Relaxed surfaces of Ti3GeN2 (P63/mmc)

Miller indices refer to the conventional cell with roughly a = 3.0 Å, c = 18.0 Å. A slab's termination, or an adsorbate's site, needn't be the most stable one. Unless it was free, the lattice is the bulk crystal's, which may come from another functional.

A (10-10) slab (8 Ge, 16 N and 24 Ti atoms), relaxed in RPBE with the first 32 atoms held:
48
Lattice="3.0297 0 0 0 18.1179 0 0 0 27.8188" pbc="T T F"
Ti 0 2.415 10.848
Ti 0 6.644 10.848
N 0 10.301 10.848
N 0 16.876 10.848
N 1.515 1.242 11.723
N 1.515 7.817 11.723
Ti 1.515 11.474 11.723
Ti 1.515 15.703 11.723
Ti 0 0 12.598
Ge 0 4.529 12.598
Ti 0 9.059 12.598
Ge 0 13.588 12.598
Ti 1.515 2.415 13.472
Ti 1.515 6.644 13.472
N 1.515 10.301 13.472
N 1.515 16.876 13.472
N 0 1.242 14.347
N 0 7.817 14.347
Ti 0 11.474 14.347
Ti 0 15.703 14.347
Ti 1.515 0 15.221
Ge 1.515 4.529 15.221
Ti 1.515 9.059 15.221
Ge 1.515 13.588 15.221
Ti 0 2.415 16.096
Ti 0 6.644 16.096
N 0 10.301 16.096
N 0 16.876 16.096
N 1.515 1.242 16.97
N 1.515 7.817 16.97
Ti 1.515 11.474 16.97
Ti 1.515 15.703 16.97
Ge 0 4.529 7.392
Ti 1.515 2.401 8.385
Ti 1.515 6.658 8.385
N 0 1.18 9.034
N 0 7.879 9.034
Ge 1.515 4.529 9.959
Ti 1.515 0.075 10.08
Ti 1.515 8.984 10.08
Ti 0 9.134 17.739
Ti 0 18.043 17.739
Ge 0 13.588 17.859
N 1.515 10.239 18.784
N 1.515 16.938 18.784
Ti 0 11.46 19.434
Ti 0 15.717 19.434
Ge 1.515 13.588 20.426

A (10-10) slab (8 Ge, 16 N and 24 Ti atoms), relaxed in RPBE with the first 24 atoms held:
48
Lattice="3.0297 0 0 0 18.1179 0 0 0 27.8188" pbc="T T F"
Ge 0 4.529 6.142
Ti 1.515 2.401 7.135
Ti 1.515 6.658 7.135
N 0 1.18 7.784
N 0 7.879 7.784
Ge 1.515 4.529 8.709
Ti 1.515 0.075 8.83
Ti 1.515 8.984 8.83
Ti 0 2.415 9.598
Ti 0 6.644 9.598
N 0 10.301 9.598
N 0 16.876 9.598
N 1.515 1.242 10.473
N 1.515 7.817 10.473
Ti 1.515 11.474 10.473
Ti 1.515 15.703 10.473
Ti 0 0 11.348
Ge 0 4.529 11.348
Ti 0 9.059 11.348
Ge 0 13.588 11.348
Ti 1.515 2.415 12.222
Ti 1.515 6.644 12.222
N 1.515 10.301 12.222
N 1.515 16.876 12.222
Ti 0 11.472 13.122
Ti 0 15.705 13.122
N 0 1.267 13.154
N 0 7.792 13.154
Ti 1.515 9.084 13.94
Ti 1.515 18.093 13.94
Ge 1.515 13.588 13.969
Ge 1.515 4.529 14.286
N 0 10.304 14.84
N 0 16.873 14.84
Ti 0 2.312 14.9
Ti 0 6.747 14.9
Ti 1.515 11.493 15.7
Ti 1.515 15.684 15.7
N 1.515 1.235 15.789
N 1.515 7.824 15.789
Ti 0 9.166 16.505
Ti 0 18.011 16.505
Ge 0 13.588 16.608
N 1.515 10.272 17.541
N 1.515 16.905 17.541
Ti 0 11.482 18.184
Ti 0 15.695 18.184
Ge 1.515 13.588 19.19

A (10-10) slab with O added as an adsorbate (16 Ge, 32 N, 1 O and 48 Ti atoms), relaxed in RPBE with the first 48 atoms held:
97
Lattice="6.0593 0 0 0 18.1179 0 0 0 27.8188" pbc="T T F"
Ge 0 4.529 6.142
Ge 3.03 4.529 6.142
Ti 1.515 2.401 7.135
Ti 4.544 2.401 7.135
Ti 1.515 6.658 7.135
Ti 4.544 6.658 7.135
N 0 1.18 7.784
N 3.03 1.18 7.784
N 0 7.879 7.784
N 3.03 7.879 7.784
Ge 1.515 4.529 8.709
Ge 4.544 4.529 8.709
Ti 1.515 0.075 8.83
Ti 4.544 0.075 8.83
Ti 1.515 8.984 8.83
Ti 4.544 8.984 8.83
Ti 0 2.415 9.598
Ti 3.03 2.415 9.598
Ti 0 6.644 9.598
Ti 3.03 6.644 9.598
N 0 10.301 9.598
N 3.03 10.301 9.598
N 0 16.876 9.598
N 3.03 16.876 9.598
N 1.515 1.242 10.473
N 4.544 1.242 10.473
N 1.515 7.817 10.473
N 4.544 7.817 10.473
Ti 1.515 11.474 10.473
Ti 4.544 11.474 10.473
Ti 1.515 15.703 10.473
Ti 4.544 15.703 10.473
Ti 0 0 11.348
Ti 3.03 0 11.348
Ge 0 4.529 11.348
Ge 3.03 4.529 11.348
Ti 0 9.059 11.348
Ti 3.03 9.059 11.348
Ge 0 13.588 11.348
Ge 3.03 13.588 11.348
Ti 1.515 2.415 12.222
Ti 4.544 2.415 12.222
Ti 1.515 6.644 12.222
Ti 4.544 6.644 12.222
N 1.515 10.301 12.222
N 4.544 10.301 12.222
N 1.515 16.876 12.222
N 4.544 16.876 12.222
Ti 0 11.47 13.127
Ti 3.029 11.47 13.127
Ti 0 15.704 13.121
Ti 3.03 15.704 13.121
N 0 1.263 13.151
N 3.03 1.263 13.151
N 0 7.795 13.152
N 3.029 7.795 13.152
Ti 1.515 9.086 13.944
Ti 4.544 9.085 13.939
Ti 1.515 18.088 13.941
Ti 4.544 18.088 13.943
Ge 1.515 13.589 13.974
Ge 4.544 13.585 13.981
Ge 1.515 4.527 14.278
Ge 4.544 4.526 14.264
N 3.033 10.31 14.844
N 6.056 10.31 14.844
N 0 16.866 14.842
N 3.03 16.866 14.842
Ti 0 2.313 14.892
Ti 3.03 2.313 14.892
Ti 0 6.736 14.889
Ti 3.03 6.736 14.889
Ti 1.515 11.508 15.73
Ti 4.544 11.499 15.718
Ti 1.515 15.679 15.7
Ti 4.544 15.673 15.703
N 1.515 1.236 15.785
N 4.544 1.235 15.782
N 1.515 7.819 15.77
N 4.544 7.814 15.786
Ti 3.036 9.156 16.493
Ti 6.053 9.156 16.493
Ti 0.004 18.013 16.502
Ti 3.026 18.013 16.502
Ge 0.014 13.585 16.661
Ge 3.016 13.585 16.661
N 1.515 10.225 17.473
N 1.515 16.903 17.528
N 4.544 16.92 17.533
N 4.544 10.265 17.559
Ti 0.05 11.46 18.22
Ti 2.98 11.46 18.22
Ti 3.045 15.714 18.204
Ti 6.044 15.714 18.204
Ge 4.544 13.673 19.209
O 1.515 12.036 19.547
Ge 1.515 13.938 19.531

A (10-10) slab with O added as an adsorbate (16 Ge, 32 N, 1 O and 48 Ti atoms), relaxed in RPBE with the first 48 atoms held:
97
Lattice="6.0593 0 0 0 18.1179 0 0 0 27.8188" pbc="T T F"
Ge 0 4.529 6.142
Ge 3.03 4.529 6.142
Ti 1.515 2.401 7.135
Ti 4.544 2.401 7.135
Ti 1.515 6.658 7.135
Ti 4.544 6.658 7.135
N 0 1.18 7.784
N 3.03 1.18 7.784
N 0 7.879 7.784
N 3.03 7.879 7.784
Ge 1.515 4.529 8.709
Ge 4.544 4.529 8.709
Ti 1.515 0.075 8.83
Ti 4.544 0.075 8.83
Ti 1.515 8.984 8.83
Ti 4.544 8.984 8.83
Ti 0 2.415 9.598
Ti 3.03 2.415 9.598
Ti 0 6.644 9.598
Ti 3.03 6.644 9.598
N 0 10.301 9.598
N 3.03 10.301 9.598
N 0 16.876 9.598
N 3.03 16.876 9.598
N 1.515 1.242 10.473
N 4.544 1.242 10.473
N 1.515 7.817 10.473
N 4.544 7.817 10.473
Ti 1.515 11.474 10.473
Ti 4.544 11.474 10.473
Ti 1.515 15.703 10.473
Ti 4.544 15.703 10.473
Ti 0 0 11.348
Ti 3.03 0 11.348
Ge 0 4.529 11.348
Ge 3.03 4.529 11.348
Ti 0 9.059 11.348
Ti 3.03 9.059 11.348
Ge 0 13.588 11.348
Ge 3.03 13.588 11.348
Ti 1.515 2.415 12.222
Ti 4.544 2.415 12.222
Ti 1.515 6.644 12.222
Ti 4.544 6.644 12.222
N 1.515 10.301 12.222
N 4.544 10.301 12.222
N 1.515 16.876 12.222
N 4.544 16.876 12.222
Ti 0 11.479 13.122
Ti 3.03 11.475 13.114
Ti 0 15.706 13.129
Ti 3.03 15.709 13.12
N 0 1.262 13.161
N 3.03 1.263 13.158
N 0 7.794 13.152
N 3.03 7.793 13.153
Ti 1.516 9.089 13.94
Ti 4.543 9.089 13.94
Ge 1.516 13.592 13.988
Ge 4.543 13.592 13.988
Ti 1.515 18.078 13.954
Ti 4.544 18.078 13.954
Ge 1.517 4.532 14.268
Ge 4.542 4.532 14.268
N 0 10.307 14.836
N 3.03 10.312 14.84
N 3.03 16.861 14.849
Ti 0 2.315 14.898
Ti 3.03 2.315 14.897
Ti 0 6.746 14.897
Ti 3.03 6.751 14.902
N 0 16.861 14.86
Ti 1.514 11.497 15.692
Ti 4.545 11.497 15.692
Ti 1.517 15.685 15.726
Ti 4.542 15.685 15.726
N 1.515 1.244 15.778
N 4.544 1.244 15.778
N 1.514 7.824 15.784
N 4.545 7.824 15.784
Ti 0 9.163 16.499
Ti 3.03 9.174 16.51
Ti 0 18.017 16.511
Ti 3.03 18.029 16.501
Ge 3.03 13.613 16.607
Ge 0 13.63 16.717
N 1.522 10.275 17.532
N 4.537 10.275 17.532
N 1.528 16.912 17.501
N 4.531 16.912 17.501
Ti 0 11.448 18.193
Ti 3.03 11.52 18.165
Ti 3.03 15.695 18.162
Ti 0 16.081 18.73
Ge 1.385 13.591 19.188
Ge 4.674 13.591 19.188
O 0 16.94 20.14

A (10-10) slab with O added as an adsorbate (16 Ge, 32 N, 1 O and 48 Ti atoms), relaxed in RPBE with the first 48 atoms held:
97
Lattice="6.0593 0 0 0 18.1179 0 0 0 27.8188" pbc="T T F"
Ge 0 4.529 6.142
Ge 3.03 4.529 6.142
Ti 1.515 2.401 7.135
Ti 4.544 2.401 7.135
Ti 1.515 6.658 7.135
Ti 4.544 6.658 7.135
N 0 1.18 7.784
N 3.03 1.18 7.784
N 0 7.879 7.784
N 3.03 7.879 7.784
Ge 1.515 4.529 8.709
Ge 4.544 4.529 8.709
Ti 1.515 0.075 8.83
Ti 4.544 0.075 8.83
Ti 1.515 8.984 8.83
Ti 4.544 8.984 8.83
Ti 0 2.415 9.598
Ti 3.03 2.415 9.598
Ti 0 6.644 9.598
Ti 3.03 6.644 9.598
N 0 10.301 9.598
N 3.03 10.301 9.598
N 0 16.876 9.598
N 3.03 16.876 9.598
N 1.515 1.242 10.473
N 4.544 1.242 10.473
N 1.515 7.817 10.473
N 4.544 7.817 10.473
Ti 1.515 11.474 10.473
Ti 4.544 11.474 10.473
Ti 1.515 15.703 10.473
Ti 4.544 15.703 10.473
Ti 0 0 11.348
Ti 3.03 0 11.348
Ge 0 4.529 11.348
Ge 3.03 4.529 11.348
Ti 0 9.059 11.348
Ti 3.03 9.059 11.348
Ge 0 13.588 11.348
Ge 3.03 13.588 11.348
Ti 1.515 2.415 12.222
Ti 4.544 2.415 12.222
Ti 1.515 6.644 12.222
Ti 4.544 6.644 12.222
N 1.515 10.301 12.222
N 4.544 10.301 12.222
N 1.515 16.876 12.222
N 4.544 16.876 12.222
N 0 1.262 13.149
N 3.03 1.262 13.149
Ti 3.031 11.471 13.138
Ti 6.058 11.471 13.138
Ti 0 15.699 13.125
Ti 3.03 15.699 13.125
N 3.03 7.801 13.153
N 6.059 7.801 13.153
Ti 1.515 18.088 13.936
Ti 4.545 18.087 13.939
Ti 1.515 9.092 13.954
Ti 4.544 9.104 13.955
Ge 1.515 13.588 13.97
Ge 4.545 13.58 14
Ge 4.545 4.523 14.24
Ge 1.515 4.525 14.268
N 0.006 16.86 14.839
N 3.024 16.86 14.839
Ti 0 2.312 14.891
Ti 3.03 2.313 14.891
Ti 3.03 6.73 14.877
Ti 6.059 6.73 14.877
N 3.033 10.323 14.864
N 6.056 10.324 14.864
Ti 1.515 11.511 15.73
Ti 1.516 15.656 15.709
Ti 4.545 15.673 15.701
N 1.515 1.243 15.777
N 4.545 1.243 15.775
N 1.515 7.814 15.754
N 4.544 7.796 15.782
Ti 4.544 11.48 15.796
Ti 3.04 9.138 16.485
Ti 6.048 9.139 16.486
Ti 0.001 18.018 16.491
Ti 3.029 18.019 16.49
Ge 3.06 13.536 16.745
Ge 6.032 13.535 16.743
N 1.514 10.226 17.339
N 1.514 16.926 17.532
N 4.546 16.936 17.531
N 4.544 10.243 17.606
Ti 3.039 15.745 18.177
Ti 6.05 15.737 18.174
Ti 0.156 11.27 18.514
Ti 2.873 11.263 18.513
Ge 1.525 13.71 19.184
Ge 4.524 13.578 19.251
O 1.508 10.774 19.745

A (10-10) slab (16 Ge, 32 N and 48 Ti atoms), relaxed in RPBE with the first 48 atoms held:
96
Lattice="6.0593 0 0 0 18.1179 0 0 0 27.8188" pbc="T T F"
Ge 0 4.529 6.142
Ge 3.03 4.529 6.142
Ti 1.515 2.401 7.135
Ti 4.544 2.401 7.135
Ti 1.515 6.658 7.135
Ti 4.544 6.658 7.135
N 0 1.18 7.784
N 3.03 1.18 7.784
N 0 7.879 7.784
N 3.03 7.879 7.784
Ge 1.515 4.529 8.709
Ge 4.544 4.529 8.709
Ti 1.515 0.075 8.83
Ti 4.544 0.075 8.83
Ti 1.515 8.984 8.83
Ti 4.544 8.984 8.83
Ti 0 2.415 9.598
Ti 3.03 2.415 9.598
Ti 0 6.644 9.598
Ti 3.03 6.644 9.598
N 0 10.301 9.598
N 3.03 10.301 9.598
N 0 16.876 9.598
N 3.03 16.876 9.598
N 1.515 1.242 10.473
N 4.544 1.242 10.473
N 1.515 7.817 10.473
N 4.544 7.817 10.473
Ti 1.515 11.474 10.473
Ti 4.544 11.474 10.473
Ti 1.515 15.703 10.473
Ti 4.544 15.703 10.473
Ti 0 0 11.348
Ti 3.03 0 11.348
Ge 0 4.529 11.348
Ge 3.03 4.529 11.348
Ti 0 9.059 11.348
Ti 3.03 9.059 11.348
Ge 0 13.588 11.348
Ge 3.03 13.588 11.348
Ti 1.515 2.415 12.222
Ti 4.544 2.415 12.222
Ti 1.515 6.644 12.222
Ti 4.544 6.644 12.222
N 1.515 10.301 12.222
N 4.544 10.301 12.222
N 1.515 16.876 12.222
N 4.544 16.876 12.222
Ti 0 11.474 13.12
Ti 3.03 11.474 13.12
Ti 0 15.707 13.12
Ti 3.029 15.707 13.12
N 0 1.269 13.153
N 3.029 1.269 13.153
N 0 7.796 13.156
N 3.03 7.796 13.156
Ti 1.515 9.091 13.944
Ti 4.544 9.09 13.944
Ti 1.515 18.096 13.94
Ti 4.544 18.097 13.94
Ge 1.515 13.593 13.966
Ge 4.544 13.593 13.97
Ge 1.515 4.537 14.286
Ge 4.544 4.537 14.285
N 3.031 10.312 14.843
N 6.058 10.312 14.843
N 3.03 16.878 14.839
N 6.059 16.878 14.839
Ti 0 2.32 14.896
Ti 3.029 2.32 14.896
Ti 0 6.755 14.905
Ti 3.03 6.755 14.905
Ti 1.515 11.504 15.701
Ti 4.544 11.503 15.702
Ti 1.515 15.691 15.699
Ti 4.544 15.691 15.699
N 1.515 1.243 15.787
N 4.544 1.243 15.788
N 1.515 7.835 15.796
N 4.544 7.835 15.797
Ti 0 9.177 16.511
Ti 3.029 9.177 16.511
Ti 0 18.02 16.502
Ti 3.03 18.02 16.502
Ge 0.001 13.601 16.611
Ge 3.029 13.601 16.611
N 1.515 10.288 17.548
N 4.544 10.289 17.549
N 1.515 16.913 17.538
N 4.544 16.913 17.538
Ti 0.001 11.498 18.191
Ti 3.029 11.498 18.191
Ti 0 15.705 18.187
Ti 3.03 15.705 18.187
Ge 1.515 13.605 19.192
Ge 4.544 13.608 19.197
